Relaxed structures from a DFT study of interstitial H in amorphous In-Si oxide (In:Si = 5:1)

They can include metastable forms and reference structures, such as a clean host or a free molecule. Learned potentials proposed many of the starting structures, and made any amorphous part.

A periodic cell (HIn50O95Si10, charge +1), relaxed in HSE06:
156
Lattice="12.7055 0 0 0 12.7055 0 0 0 12.7055" pbc="T T T"
O 1.308 6.592 0.139
O 3.394 4.129 0.233
O 4.85 0.029 0.34
O 6.84 2.507 0.338
O 7.806 7.703 0.349
In 4.423 9.147 0.289
In 8.78 3.238 0.357
O 12.628 9.21 0.406
O 4.717 7.003 0.47
In 5.487 4.052 0.552
O 0.315 3.599 0.814
O 10.479 5.499 0.786
In 11.94 7.03 0.842
Si 11.749 0.046 0.907
O 0.248 11.733 1.334
In 1.881 4.868 1.414
O 3.001 10.371 1.409
In 2.995 12.578 1.461
O 7.075 5.059 1.594
O 7.947 0.141 1.664
O 10.176 10.267 1.779
In 6.168 1.188 1.876
In 6.536 7.04 1.907
O 9.745 3.094 2.159
O 11.065 0.498 2.294
O 0.254 5.823 2.346
O 5.201 8.775 2.265
In 12.214 10.031 2.343
O 5.26 3.094 2.455
In 11.49 4.203 2.469
O 1.99 1.311 2.697
O 11.359 8.096 2.712
O 4.495 0.395 2.925
In 9.208 1.243 2.955
O 2.846 4.434 3.229
In 3.195 9.239 3.164
In 9.426 9.182 3.341
In 3.569 2.48 3.399
O 7.719 8.001 3.501
O 1.165 9.56 3.481
H 11.722 12.448 3.477
In 6.908 4.21 3.568
O 7.421 2.191 3.768
O 5.63 5.976 3.914
In 12.617 7.041 4.023
In 6.208 9.448 3.977
O 12.46 3.08 4.109
O 7.773 10.7 4.14
O 11.073 5.605 4.19
O 12.247 12.16 4.298
In 0.781 1.24 4.424
O 4.387 10.387 4.435
O 8.464 5.46 4.57
In 3.429 5.805 4.631
O 9.152 0.095 4.698
O 3.366 7.844 4.673
In 4.282 12.409 4.949
O 10.384 9.954 5.011
Si 7.837 11.954 5.137
O 6.415 0.021 5.181
O 1.254 5.96 5.224
O 4.223 1.868 5.34
Si 9.908 5.49 5.309
In 0.9 10.423 5.34
O 2.206 12.254 5.258
In 6.98 6.712 5.383
O 12.58 8.438 5.585
In 6.419 2.04 5.819
O 6.578 4.08 5.841
O 6.054 8.532 5.857
In 10.723 11.904 5.902
In 0.028 4.153 5.954
O 10.349 4.138 6.085
O 1.38 2.379 6.23
O 9.92 6.777 6.336
In 4.13 9.141 6.299
O 11.203 1.077 6.53
O 3.616 4.881 6.511
In 10.818 8.781 6.731
O 8.172 11.62 6.725
O 2.185 9.542 6.781
In 0.973 7.28 6.999
O 4.428 11.358 7.018
O 0.358 11.728 7.006
O 8.173 1.539 7.158
In 3.301 2.616 7.185
In 10.037 2.583 7.36
O 7.242 6.551 7.46
In 2.446 11.657 7.514
O 0.096 5.494 7.579
O 10.666 10.744 7.638
In 0.227 1.198 7.764
O 5.329 2.5 7.789
Si 8.042 0.087 7.902
In 6.449 4.382 7.908
Si 3.516 5.497 8.032
O 12.03 3.037 8.07
O 2.725 6.923 8.106
O 12.547 8.658 8.205
O 6.51 0.008 8.437
O 2.351 0.91 8.419
O 8.564 4.504 8.512
In 9.158 6.502 8.476
O 4.517 9.001 8.486
O 5.02 5.785 8.599
O 9.796 8.45 8.551
O 2.954 4.152 8.794
In 5.511 10.9 8.776
In 6.192 7.659 8.873
In 12.434 10.868 8.868
O 9.052 12.442 9.095
O 7.121 9.665 9.301
In 9.271 10.358 9.296
O 9.639 2.481 9.447
In 12.285 4.568 9.421
O 1.821 10.783 9.39
In 2.642 8.822 9.521
O 12.289 0.237 9.55
O 10.827 6.014 9.744
In 5.859 1.5 9.753
O 7.004 3.156 9.825
Si 8.549 3.593 9.889
In 11.582 7.951 9.932
O 8.048 7.139 10.275
O 0.998 7.686 10.415
O 11.245 10.041 10.369
O 4.528 11.905 10.405
In 2.593 0.559 10.532
In 10.887 1.254 10.638
O 4.116 2.002 10.614
O 1.179 5.031 10.729
In 3.083 3.795 10.896
O 5.463 7.806 10.878
O 3.257 6.445 10.978
O 11.875 3.134 11.057
O 6.781 0.04 11.271
O 8.839 4.362 11.297
Si 1.643 6.481 11.275
O 1.625 2.321 11.426
O 5.429 5.081 11.431
In 7.325 8.89 11.411
O 8.748 10.45 11.514
Si 4.775 6.522 11.615
O 2.953 9.23 11.561
Si 5.464 11.948 11.776
O 10.703 7.811 11.938
O 9.393 1.542 12.002
In 9.155 6.365 12.013
Si 0.24 2.673 12.195
O 5.873 10.402 12.197
O 2.159 12.276 12.243
In 10.61 9.893 12.412
In 8.54 12.427 12.423
In 1.493 10.364 12.482
O 10.754 12.029 12.52
O 12.315 1.249 12.687

A periodic cell (HIn50O95Si10, charge +1), relaxed in r2SCAN:
156
Lattice="12.7055 0 0 0 12.7055 0 0 0 12.7055" pbc="T T T"
O 1.416 6.708 0.148
In 8.535 3.166 0.305
O 3.334 3.975 0.334
In 4.378 8.917 0.3
O 4.699 12.525 0.329
O 4.803 6.744 0.426
O 7.918 7.589 0.35
O 12.645 9.348 0.518
In 5.389 4.032 0.589
O 0.311 3.683 0.764
O 10.612 5.619 0.813
Si 11.818 0.182 0.947
In 12.037 7.196 0.877
O 7.218 4.817 1.343
In 1.86 4.952 1.4
O 2.931 10.252 1.361
O 0.316 11.907 1.446
In 2.714 12.44 1.466
In 5.956 0.994 1.626
O 7.912 0.341 1.723
In 6.627 6.927 1.848
O 10.133 10.452 1.806
O 9.588 3.178 2.096
O 5.138 8.613 2.244
O 11.159 0.788 2.324
O 5.371 2.903 2.444
In 11.399 4.355 2.387
O 0.316 5.956 2.364
In 12.205 10.273 2.534
O 1.796 1.277 2.638
O 11.347 8.257 2.708
O 4.323 0.341 2.851
In 9.202 1.345 3.073
In 3.458 2.423 3.181
O 2.891 4.423 3.178
In 3.19 9.136 3.152
In 9.428 9.186 3.277
In 7.132 4.22 3.431
O 7.76 8.013 3.36
O 1.161 9.325 3.507
O 5.841 5.906 3.616
In 0.043 1.137 3.849
O 12.346 3.171 3.978
In 12.662 7.218 4.006
In 6.222 9.29 3.958
O 7.708 2.41 4.117
O 11.11 5.744 4.152
O 7.573 10.766 4.235
O 12.311 11.733 4.257
O 4.425 10.279 4.411
O 8.545 5.52 4.531
In 3.236 5.743 4.686
O 3.406 7.761 4.713
O 9.088 0.068 4.758
In 4.35 12.317 4.892
O 6.36 0.244 5.141
O 10.169 9.905 5.061
O 3.754 1.796 5.233
Si 7.712 12.013 5.221
Si 9.979 5.556 5.29
O 1.173 5.974 5.253
O 2.365 12.039 5.349
H 2.782 1.659 5.384
In 6.891 6.483 5.436
In 0.969 10.414 5.365
O 12.551 8.513 5.648
O 6.055 8.356 5.835
In 10.76 11.853 5.78
In 6.589 2.233 5.899
O 6.544 4.352 5.879
In 0.047 4.151 5.958
O 10.425 4.165 6.013
O 11.351 1.131 6.148
O 1.465 2.521 6.296
In 4.179 9.104 6.318
O 9.985 6.78 6.39
O 3.603 4.956 6.57
In 10.767 8.824 6.754
O 2.23 9.465 6.909
O 7.912 11.726 6.851
In 0.937 7.326 7.048
O 4.56 11.342 7.003
O 0.429 11.77 7.055
O 8.234 1.6 7.201
In 10.127 2.55 7.245
In 3.3 2.693 7.374
O 7.289 6.571 7.526
In 2.545 11.662 7.511
In 0.301 1.199 7.609
O 5.345 2.612 7.561
O 0.074 5.536 7.632
O 10.647 10.829 7.613
Si 7.982 0.205 8.041
O 12.051 3.031 7.985
In 6.441 4.431 7.998
Si 3.522 5.571 8.087
O 2.707 6.977 8.157
O 12.557 8.742 8.248
O 2.413 0.922 8.409
O 8.629 4.519 8.468
In 9.206 6.521 8.482
O 4.606 9.05 8.489
O 9.824 8.495 8.612
O 5.022 5.861 8.651
O 6.524 0.239 8.756
In 5.621 11.011 8.771
O 2.961 4.231 8.869
In 6.246 7.734 8.864
In 12.451 10.948 8.872
O 9.09 12.512 9.146
In 9.302 10.423 9.335
O 9.73 2.499 9.376
In 12.275 4.56 9.423
In 2.659 8.867 9.4
O 7.184 9.718 9.372
O 1.865 10.859 9.445
O 12.277 0.321 9.466
O 7.082 3.13 9.729
Si 8.634 3.594 9.821
O 10.819 6.031 9.856
In 11.602 8.005 9.955
O 8.113 7.122 10.291
O 1.012 7.738 10.431
O 11.284 10.139 10.41
In 2.634 0.5 10.503
In 6.136 1.541 10.547
O 4.536 11.725 10.476
In 10.862 1.245 10.627
O 4.155 1.962 10.562
O 1.144 5.056 10.795
In 3.139 3.778 10.933
O 3.268 6.405 10.947
O 5.54 7.692 10.888
O 11.858 3.16 11.018
O 8.874 4.311 11.274
O 5.285 4.867 11.318
Si 1.661 6.513 11.265
O 1.638 2.335 11.374
Si 4.806 6.392 11.524
In 7.402 8.822 11.457
O 3.04 9.142 11.474
O 6.8 12.483 11.525
O 8.801 10.427 11.602
O 9.232 1.499 11.91
In 9.325 6.314 11.937
Si 5.418 11.68 11.85
O 10.778 7.881 11.954
Si 0.262 2.75 12.142
O 2.035 12.219 12.176
In 1.532 10.241 12.32
O 5.879 10.182 12.315
In 10.684 9.946 12.478
O 10.808 12.118 12.61
In 8.635 12.333 12.593
O 12.331 1.331 12.651
O 6.533 2.35 12.657

A periodic cell (HIn50O95Si10, charge +1), relaxed in HSE06:
156
Lattice="12.7055 0 0 0 12.7055 0 0 0 12.7055" pbc="T T T"
O 1.407 6.702 0.152
In 8.52 3.146 0.276
O 3.341 4.055 0.315
In 4.391 8.935 0.328
O 4.711 12.494 0.318
O 4.852 6.801 0.387
O 7.927 7.609 0.353
O 12.665 9.384 0.504
In 5.398 4.014 0.558
O 0.303 3.669 0.784
O 10.628 5.628 0.848
Si 11.782 0.189 0.924
In 12.058 7.202 0.89
O 7.247 4.805 1.231
In 1.85 4.944 1.405
O 2.933 10.245 1.368
O 0.288 11.964 1.478
In 2.746 12.425 1.459
In 5.946 0.975 1.598
O 7.903 0.343 1.691
In 6.646 6.952 1.832
O 10.178 10.447 1.8
O 9.477 3.237 2.147
O 11.102 0.834 2.274
O 5.337 2.856 2.348
O 5.127 8.606 2.268
In 11.394 4.362 2.411
O 0.325 5.962 2.379
In 12.233 10.288 2.515
O 1.839 1.28 2.596
O 11.377 8.269 2.7
O 4.336 0.299 2.849
In 9.152 1.338 3.065
In 3.487 2.417 3.173
O 2.884 4.411 3.178
In 3.187 9.138 3.168
In 7.406 4.254 3.292
O 7.79 8.074 3.306
In 9.461 9.203 3.264
O 6.036 5.844 3.542
O 1.169 9.389 3.516
In 0.058 1.121 3.712
O 12.323 3.126 3.97
In 12.62 7.215 4.02
In 6.235 9.266 3.976
O 7.663 2.433 4.1
O 11.09 5.736 4.146
O 7.511 10.794 4.267
O 12.296 11.784 4.26
O 4.429 10.252 4.432
O 8.575 5.511 4.611
O 9.056 0.08 4.748
In 3.086 5.716 4.711
O 3.367 7.712 4.675
In 4.344 12.303 4.894
O 10.17 9.913 5.056
O 6.332 0.285 5.165
O 3.727 1.799 5.21
Si 7.674 12.045 5.231
Si 10.017 5.554 5.338
O 1.08 5.951 5.266
H 2.762 1.681 5.38
In 0.96 10.439 5.369
O 2.377 12.026 5.367
In 6.853 6.398 5.463
O 12.551 8.513 5.647
O 5.991 8.266 5.799
In 10.732 11.866 5.775
In 6.571 2.282 5.891
In 0.044 4.104 6.012
O 10.472 4.158 6.044
O 6.552 4.367 5.995
O 11.28 1.101 6.272
O 1.459 2.502 6.342
In 4.147 9.077 6.297
O 10.059 6.767 6.431
O 3.547 4.943 6.561
In 10.765 8.836 6.753
O 2.217 9.461 6.877
O 7.891 11.752 6.85
O 4.549 11.34 7.014
In 0.903 7.321 7.066
O 0.442 11.765 7.072
O 8.206 1.624 7.211
In 10.115 2.548 7.282
In 3.282 2.67 7.402
O 7.319 6.62 7.543
In 2.542 11.641 7.525
In 0.275 1.178 7.632
O 5.314 2.604 7.562
O 10.651 10.829 7.6
O 0.152 5.495 7.656
Si 7.964 0.223 8.039
O 12.046 3.021 8.024
In 6.42 4.409 8.068
Si 3.503 5.565 8.072
O 2.694 6.975 8.144
O 12.531 8.723 8.245
O 2.403 0.895 8.445
O 8.612 4.543 8.503
In 9.207 6.539 8.516
O 4.587 9.054 8.463
O 5.011 5.869 8.598
O 9.815 8.512 8.601
O 6.513 0.245 8.766
In 6.221 7.763 8.805
In 5.618 11.016 8.758
O 2.98 4.227 8.879
In 12.444 10.934 8.868
O 9.067 12.505 9.133
In 9.299 10.427 9.318
O 9.712 2.503 9.393
In 12.299 4.569 9.431
In 2.677 8.844 9.419
O 7.172 9.719 9.351
O 1.848 10.799 9.437
O 12.261 0.303 9.48
O 7.083 3.135 9.763
Si 8.635 3.612 9.84
O 10.859 6.043 9.824
In 11.596 8.008 9.961
O 8.203 7.134 10.348
O 1.017 7.742 10.439
O 11.272 10.126 10.397
In 2.64 0.52 10.529
In 6.125 1.533 10.54
O 4.544 11.72 10.466
In 10.88 1.274 10.623
O 4.153 1.97 10.594
O 1.173 5.061 10.801
O 5.587 7.663 10.819
In 3.135 3.791 10.94
O 3.277 6.449 10.946
O 11.881 3.173 11.02
O 8.903 4.317 11.287
O 5.269 4.878 11.303
Si 1.672 6.522 11.273
O 1.648 2.339 11.408
In 7.415 8.806 11.434
Si 4.821 6.411 11.499
O 3.071 9.142 11.484
O 6.801 12.478 11.517
O 8.804 10.42 11.598
Si 5.428 11.662 11.833
O 9.271 1.494 11.932
In 9.332 6.324 11.99
O 10.813 7.872 11.978
Si 0.265 2.752 12.153
O 2.046 12.207 12.18
In 1.562 10.23 12.302
O 5.885 10.164 12.29
In 10.692 9.941 12.466
O 12.31 1.332 12.628
O 6.537 2.332 12.622
O 10.8 12.104 12.593
In 8.635 12.33 12.564

A periodic cell (HIn50O95Si10, charge +1), relaxed in r2SCAN:
156
Lattice="12.7055 0 0 0 12.7055 0 0 0 12.7055" pbc="T T T"
O 1.34 6.648 0.148
O 6.735 2.443 0.33
O 3.325 4.079 0.292
In 4.428 9.132 0.264
O 4.839 0.007 0.38
In 8.627 3.295 0.448
O 7.838 7.717 0.402
O 4.679 6.935 0.514
O 12.616 9.296 0.452
In 5.391 3.991 0.605
O 0.299 3.667 0.776
O 10.516 5.596 0.826
In 11.999 7.146 0.837
Si 11.816 0.136 0.9
O 2.981 10.343 1.402
O 0.291 11.816 1.358
In 1.861 4.902 1.457
O 7.102 4.978 1.533
In 2.926 12.528 1.478
O 7.937 0.174 1.729
O 10.132 10.341 1.785
In 6.1 1.158 1.926
In 6.504 6.983 1.894
O 9.64 3.207 2.242
O 5.213 8.756 2.239
O 11.204 0.734 2.308
O 0.27 5.902 2.347
In 11.423 4.345 2.408
O 5.184 3.061 2.535
In 12.209 10.154 2.463
O 1.851 1.225 2.698
O 11.336 8.146 2.684
O 4.396 0.388 2.952
In 9.206 1.3 2.972
In 3.245 9.152 3.143
In 9.4 9.037 3.19
O 2.776 4.395 3.298
O 1.196 9.162 3.427
In 3.419 2.409 3.464
O 7.681 7.918 3.479
In 6.936 4.193 3.554
In 0.071 1.079 3.789
O 7.405 2.188 3.813
O 12.431 3.16 3.908
O 5.656 5.936 3.872
In 0.034 7.19 3.973
In 6.228 9.377 4.004
O 7.688 10.753 4.045
O 12.305 11.444 4.189
O 11.177 5.685 4.271
O 4.419 10.323 4.444
O 8.524 5.468 4.534
O 9.145 0.072 4.673
In 3.467 5.777 4.653
O 3.467 7.812 4.733
O 10.023 9.676 5.048
In 4.298 12.357 4.966
Si 7.789 11.948 5.097
O 6.396 0.064 5.176
O 1.295 6 5.231
Si 9.955 5.471 5.313
In 1.018 10.304 5.299
O 2.301 12.008 5.322
O 4.193 1.854 5.379
In 7.002 6.645 5.413
O 12.551 8.462 5.623
In 10.676 11.616 5.576
O 11.749 0.856 5.717
In 6.38 2.078 5.826
In 0.087 4.191 5.752
O 6.64 4.136 5.877
O 6.114 8.479 5.917
O 10.362 4.028 5.963
H 12.443 0.24 6.098
In 4.164 9.124 6.338
O 9.923 6.672 6.441
O 1.367 2.624 6.468
O 3.716 4.937 6.568
In 10.776 8.716 6.745
O 8.131 11.6 6.688
O 2.191 9.479 6.902
In 0.923 7.234 7.029
O 4.496 11.326 7.045
O 8.252 1.521 7.09
O 0.439 11.989 7.13
In 3.322 2.678 7.209
In 9.825 2.826 7.506
O 0.026 5.398 7.532
O 7.245 6.494 7.526
O 10.734 10.771 7.495
In 2.493 11.687 7.515
O 5.367 2.518 7.796
Si 8.082 0.076 7.861
In 0.397 1.359 7.907
In 6.401 4.434 7.946
Si 3.524 5.543 8.087
O 11.748 2.875 8.208
O 2.675 6.93 8.155
O 12.536 8.648 8.221
O 6.567 0.051 8.455
O 2.488 0.957 8.467
O 8.658 4.452 8.548
In 9.161 6.507 8.53
O 4.545 9.001 8.526
O 9.782 8.479 8.588
O 5.005 5.851 8.7
O 2.974 4.189 8.835
In 5.548 10.92 8.807
In 12.424 10.976 8.844
In 6.206 7.682 8.923
O 9.129 12.435 9.025
O 7.151 9.679 9.345
In 9.293 10.384 9.299
In 12.26 4.568 9.402
In 2.591 8.866 9.44
O 1.808 10.845 9.418
O 12.284 0.322 9.597
O 9.388 2.355 9.588
In 5.885 1.528 9.786
O 10.822 6.037 9.799
O 6.888 3.318 9.859
Si 8.465 3.614 9.985
In 11.586 8.001 9.961
O 8.04 7.135 10.306
O 11.25 10.123 10.357
O 4.558 11.943 10.424
O 0.986 7.751 10.452
In 2.645 0.592 10.566
In 10.852 1.31 10.685
O 4.172 2.04 10.712
O 1.143 5.081 10.721
In 3.131 3.853 10.916
O 3.248 6.452 10.98
O 5.49 7.798 10.967
O 11.831 3.205 11.051
O 6.806 0.067 11.299
O 1.61 2.395 11.333
Si 1.633 6.519 11.275
O 8.794 4.398 11.365
O 5.341 5.024 11.455
In 7.357 8.923 11.462
O 2.99 9.245 11.505
O 8.767 10.507 11.538
Si 4.757 6.502 11.642
Si 5.484 11.965 11.805
O 10.702 7.881 11.94
In 9.19 6.396 12.036
Si 0.249 2.752 12.15
O 9.426 1.607 12.172
O 5.899 10.416 12.211
O 2.145 12.286 12.237
In 10.634 9.968 12.443
In 1.505 10.348 12.428
In 8.548 12.469 12.489
O 12.375 1.3 12.635
O 10.771 12.106 12.58

A periodic cell (HIn50O95Si10, charge +1), relaxed in HSE06:
156
Lattice="12.7055 0 0 0 12.7055 0 0 0 12.7055" pbc="T T T"
O 1.317 6.62 0.133
O 3.331 4.117 0.294
In 4.43 9.155 0.276
O 4.857 0 0.388
O 6.732 2.483 0.35
In 8.646 3.232 0.413
O 7.835 7.715 0.384
O 12.626 9.303 0.434
O 4.692 6.991 0.493
In 5.391 4.024 0.626
O 0.298 3.645 0.785
O 10.521 5.619 0.824
In 12.009 7.146 0.828
Si 11.807 0.122 0.907
O 2.998 10.351 1.421
O 0.286 11.812 1.362
In 1.847 4.88 1.466
In 2.953 12.529 1.489
O 7.04 5.02 1.59
O 7.946 0.22 1.711
O 10.139 10.284 1.769
In 6.103 1.174 1.921
In 6.513 7.017 1.888
O 9.659 3.185 2.193
O 11.202 0.727 2.316
O 0.267 5.893 2.34
O 5.219 8.76 2.254
In 11.397 4.375 2.412
In 12.217 10.129 2.444
O 5.176 3.051 2.533
O 1.874 1.221 2.717
O 11.357 8.13 2.673
O 4.409 0.391 2.956
In 9.194 1.314 2.989
In 9.428 9.002 3.188
In 3.264 9.141 3.154
O 2.792 4.396 3.298
O 1.219 9.124 3.397
In 3.433 2.413 3.478
O 7.682 7.933 3.468
In 6.9 4.209 3.583
In 0.07 1.138 3.742
O 7.409 2.216 3.816
O 12.43 3.202 3.905
O 5.637 5.93 3.944
In 0.03 7.168 3.968
In 6.242 9.392 4.011
O 7.666 10.787 4.046
O 11.13 5.703 4.245
O 12.305 11.346 4.184
O 4.429 10.322 4.445
O 8.498 5.475 4.578
O 9.144 0.075 4.68
In 3.461 5.777 4.668
O 3.467 7.807 4.74
O 9.994 9.657 5.045
In 4.29 12.352 4.968
Si 7.782 11.964 5.108
O 6.389 0.082 5.192
O 1.282 5.986 5.227
Si 9.946 5.48 5.324
In 1.039 10.254 5.255
O 2.307 11.963 5.324
O 4.18 1.847 5.389
In 6.99 6.668 5.427
In 10.692 11.596 5.53
O 11.779 0.825 5.611
O 12.553 8.432 5.61
In 6.37 2.073 5.842
In 0.11 4.18 5.759
O 6.637 4.107 5.907
O 6.104 8.494 5.911
H 12.473 0.26 6.05
O 10.368 4.041 5.971
In 4.156 9.136 6.333
O 1.365 2.627 6.515
O 9.937 6.672 6.454
O 3.683 4.921 6.573
In 10.785 8.72 6.733
O 8.112 11.607 6.692
O 2.184 9.484 6.868
In 0.909 7.21 7.03
O 8.262 1.521 7.101
O 4.479 11.332 7.06
In 3.32 2.669 7.229
O 0.438 12.067 7.16
In 9.811 2.852 7.51
O 0.049 5.363 7.529
O 7.241 6.513 7.532
O 10.762 10.774 7.452
In 2.469 11.675 7.505
O 5.357 2.515 7.808
Si 8.083 0.077 7.863
In 6.389 4.436 7.95
In 0.409 1.364 7.951
Si 3.513 5.536 8.088
O 11.726 2.852 8.23
O 2.662 6.919 8.151
O 12.515 8.611 8.197
O 6.576 0.056 8.478
O 2.492 0.945 8.501
In 9.157 6.528 8.531
O 4.529 9.007 8.519
O 8.646 4.474 8.555
O 9.773 8.496 8.566
O 5.003 5.857 8.67
In 5.54 10.928 8.803
In 12.408 10.998 8.83
O 2.999 4.184 8.855
In 6.191 7.696 8.904
O 9.134 12.414 9.013
O 7.133 9.68 9.34
In 9.287 10.377 9.292
In 12.259 4.566 9.396
O 1.782 10.803 9.383
In 2.596 8.86 9.463
O 12.267 0.322 9.617
O 9.376 2.379 9.583
In 5.89 1.539 9.788
O 10.837 6.044 9.761
O 6.884 3.328 9.855
In 11.588 8.004 9.946
Si 8.457 3.635 9.984
O 8.073 7.148 10.316
O 11.241 10.118 10.331
O 0.989 7.743 10.444
O 4.573 11.939 10.434
In 2.674 0.602 10.59
In 10.849 1.339 10.657
O 4.186 2.045 10.724
O 1.154 5.075 10.698
In 3.131 3.848 10.933
O 5.502 7.79 10.932
O 3.246 6.469 10.983
O 11.852 3.2 11.051
O 6.814 0.07 11.318
Si 1.629 6.509 11.265
O 1.623 2.384 11.363
O 8.792 4.398 11.375
In 7.357 8.914 11.447
O 5.334 5.042 11.476
O 2.989 9.262 11.522
O 8.769 10.491 11.532
Si 4.755 6.521 11.635
Si 5.498 11.963 11.811
O 10.723 7.875 11.927
In 9.197 6.407 12.042
O 9.422 1.569 12.129
Si 0.251 2.734 12.161
O 5.904 10.411 12.214
O 2.171 12.286 12.251
In 10.641 9.955 12.427
In 1.521 10.359 12.458
In 8.557 12.443 12.491
O 12.357 1.289 12.639
O 10.757 12.081 12.613

A periodic cell (HIn50O95Si10, charge -1), relaxed in r2SCAN:
156
Lattice="12.7055 0 0 0 12.7055 0 0 0 12.7055" pbc="T T T"
O 6.63 2.402 0.177
O 1.379 6.668 0.153
In 8.545 3.207 0.339
O 3.327 4.089 0.277
O 7.875 7.657 0.344
In 4.43 9.055 0.273
O 4.764 12.631 0.311
O 12.66 9.336 0.443
O 4.741 6.852 0.482
In 5.379 4.006 0.596
O 0.252 3.708 0.781
O 10.556 5.674 0.795
In 12.038 7.205 0.84
Si 11.807 0.191 0.98
O 7.141 4.936 1.433
O 2.966 10.337 1.352
In 2.819 12.566 1.398
In 1.84 4.884 1.467
O 0.308 11.9 1.467
O 7.94 0.282 1.694
In 6.012 1.05 1.723
O 10.174 10.404 1.816
In 6.581 6.961 1.866
O 9.55 3.256 2.144
O 5.203 8.707 2.225
O 11.198 0.86 2.337
O 0.284 5.965 2.349
O 1.974 1.539 2.377
In 11.294 4.494 2.402
In 12.265 10.16 2.432
O 5.344 2.977 2.513
O 11.368 8.223 2.693
O 4.369 0.331 2.896
In 9.225 1.36 3.019
In 3.251 9.204 3.139
O 2.865 4.401 3.246
In 9.444 9.171 3.304
In 3.554 2.418 3.43
O 7.777 7.945 3.369
In 7.039 4.188 3.46
O 1.205 9.232 3.484
In 0.336 1.61 3.767
O 5.701 5.898 3.76
O 12.348 3.51 3.95
In 12.699 7.196 4.002
In 6.274 9.248 4.003
O 7.62 2.333 4.066
O 7.677 10.701 4.082
H 12.669 12.17 4.122
O 10.992 5.89 4.167
O 12.166 11.34 4.307
O 4.508 10.279 4.436
O 9.168 0.021 4.619
O 8.46 5.454 4.605
In 3.376 5.783 4.649
O 3.455 7.811 4.708
In 4.36 12.322 4.926
O 6.434 0.086 5.129
Si 7.815 11.943 5.081
O 10.06 9.833 5.163
Si 9.915 5.565 5.32
O 1.248 6.021 5.274
O 2.361 11.887 5.282
O 4.246 1.825 5.355
In 0.998 10.243 5.408
In 6.828 6.413 5.523
O 12.514 8.462 5.661
In 6.41 2.126 5.857
O 6.104 8.344 5.903
In 10.678 11.807 5.872
In 0.04 4.245 5.982
O 6.483 4.237 5.97
O 10.418 4.173 6.004
O 1.389 2.562 6.169
In 4.197 9.094 6.32
O 11.156 1.046 6.406
O 3.635 4.921 6.547
O 9.895 6.753 6.457
O 8.157 11.654 6.693
In 10.749 8.761 6.8
O 2.23 9.357 6.968
O 4.509 11.262 7.02
O 0.404 11.74 7.01
In 0.971 7.319 7.058
O 8.164 1.58 7.163
In 3.283 2.649 7.151
In 10.049 2.604 7.305
In 0.257 1.22 7.534
In 2.507 11.669 7.476
O 12.691 5.598 7.64
O 7.265 6.468 7.591
O 10.671 10.761 7.681
O 5.319 2.506 7.829
Si 8.038 0.113 7.883
O 12.032 3.057 8.005
In 6.458 4.357 8.066
Si 3.517 5.495 8.082
O 2.702 6.896 8.189
O 2.378 0.942 8.309
O 12.562 8.726 8.268
O 6.51 0.019 8.435
O 8.663 4.432 8.52
In 9.193 6.468 8.538
O 4.59 8.955 8.505
O 5.004 5.779 8.687
O 9.815 8.45 8.672
O 2.925 4.15 8.814
In 5.562 10.873 8.792
In 6.224 7.64 8.927
In 12.462 10.952 8.877
O 9.05 12.472 9.083
In 9.3 10.401 9.346
O 9.707 2.413 9.426
In 12.261 4.57 9.433
In 2.625 8.848 9.394
O 7.179 9.657 9.356
O 1.867 10.868 9.414
O 12.412 0.34 9.519
In 5.826 1.466 9.802
O 7.066 3.09 9.841
Si 8.627 3.517 9.898
O 10.811 6.034 9.906
In 11.599 8.015 9.982
O 8.05 7.098 10.3
In 2.426 0.574 10.429
O 11.286 10.162 10.425
O 4.53 11.856 10.379
O 1.011 7.747 10.455
O 4.052 1.948 10.618
In 10.939 1.238 10.661
O 1.146 5.073 10.753
In 3.11 3.806 10.903
O 5.506 7.744 10.943
O 11.83 3.187 11.048
O 3.265 6.413 10.971
O 8.876 4.327 11.296
Si 1.656 6.511 11.28
O 6.763 12.7 11.299
O 1.592 2.389 11.377
O 5.349 4.955 11.383
In 7.376 8.88 11.452
O 3.048 9.193 11.46
Si 4.783 6.441 11.604
O 8.77 10.499 11.566
Si 5.437 11.874 11.752
In 9.264 6.356 11.95
O 9.342 1.578 11.959
O 10.724 7.924 11.956
O 2.052 12.263 12.145
Si 0.229 2.771 12.173
O 5.886 10.347 12.199
In 1.552 10.299 12.325
In 10.643 9.997 12.479
In 8.542 12.46 12.46
O 10.781 12.144 12.634
O 12.356 1.314 12.65
